Crystal record: Cs2WOBrCl4 (I4mm)

Cs2WOBrCl4 was derived from Cs2MoOBr5 (I4mm; itself a constructed crystal) by replacing Mo by W, then replacing 80% of the Br by Cl in an ordered pattern.

VASP relaxed the cell in r2SCAN, with PBE PAW potentials (O, Cl, Br, Cs_sv, W_sv), a 520 eV cutoff, Gaussian smearing of 0.1 eV. A copy was also relaxed with PBEsol (Quantum ESPRESSO) and the machine-learned potential PET-MAD-S 1.6.

Computing times, on virtual CPUs of a shared Intel Xeon server
Method | k-points | One run
r2SCAN (VASP) | 6×6×6 | not given
r2SCAN (GPAW) | 6×6×6 | 6.5 min on 8 CPUs
PBEsol (Quantum ESPRESSO) | 6×6×6 | not given
SCAN+rVV10 (VASP) | 6×6×6 | not given
PET-MAD-S 1.6 | n/a | under 1 s on 1 CPU
One run is the wall time to compute the 9-atom cell from scratch, at fixed geometry with those k-points, plus any analysis of its bands, orbitals and charges, which differs between methods.

The formation energy's elemental references include the Br2 molecule. The density of states is a broadened average over interpolated bands, and can be 20% or more from the value at the Fermi level itself. The k-mesh alone can make changes of about 3% in the density of states, so its trend here is hardly resolved. A review of the runs doubts the density of states, as the average over energy may be far from the value at the Fermi level itself, and can even change the other way.

The crystal is tetragonal (I4mm). Its primitive cell in extended XYZ format, in Å:
9
Lattice="-3.6382 3.6382 5.2742 3.6382 -3.6382 5.2742 3.6382 3.6382 -5.2742" pbc="T T T"
O 0 0 9.858
Br 0 0 5.379
Cl -1.681 1.681 7.906
Cl 1.681 1.681 7.906
Cl 1.681 -1.681 7.906
Cl 1.958 1.958 2.632
W 0 0 8.145
Cs 3.638 0 5.266
Cs 0 3.638 5.266

Property | r2SCAN | PBEsol | PET-MAD-S 1.6
Formation energy (eV/atom) | −1.785 | −1.626 | n/a
Volume per atom (Å³) | 31.03 | 29.49 | 31.10
Bulk modulus (GPa) | n/a | n/a | 11
Density of states within 0.4 eV of E_F (states/eV per atom) | 0.30 | 0.29 | n/a

It has no band gap in r2SCAN, and the states at the Fermi level are mainly W d. The hybrid HSE06 in the program VASP has no result, as it failed a test of convergence.

At 0 K, PET-MAD-S 1.6 finds no imaginary vibration in a supercell of 72 atoms. Its r2SCAN energy of mixing from Cs2WOBr5 and Cs2WOCl5 in the I4mm structure is +5 meV/atom.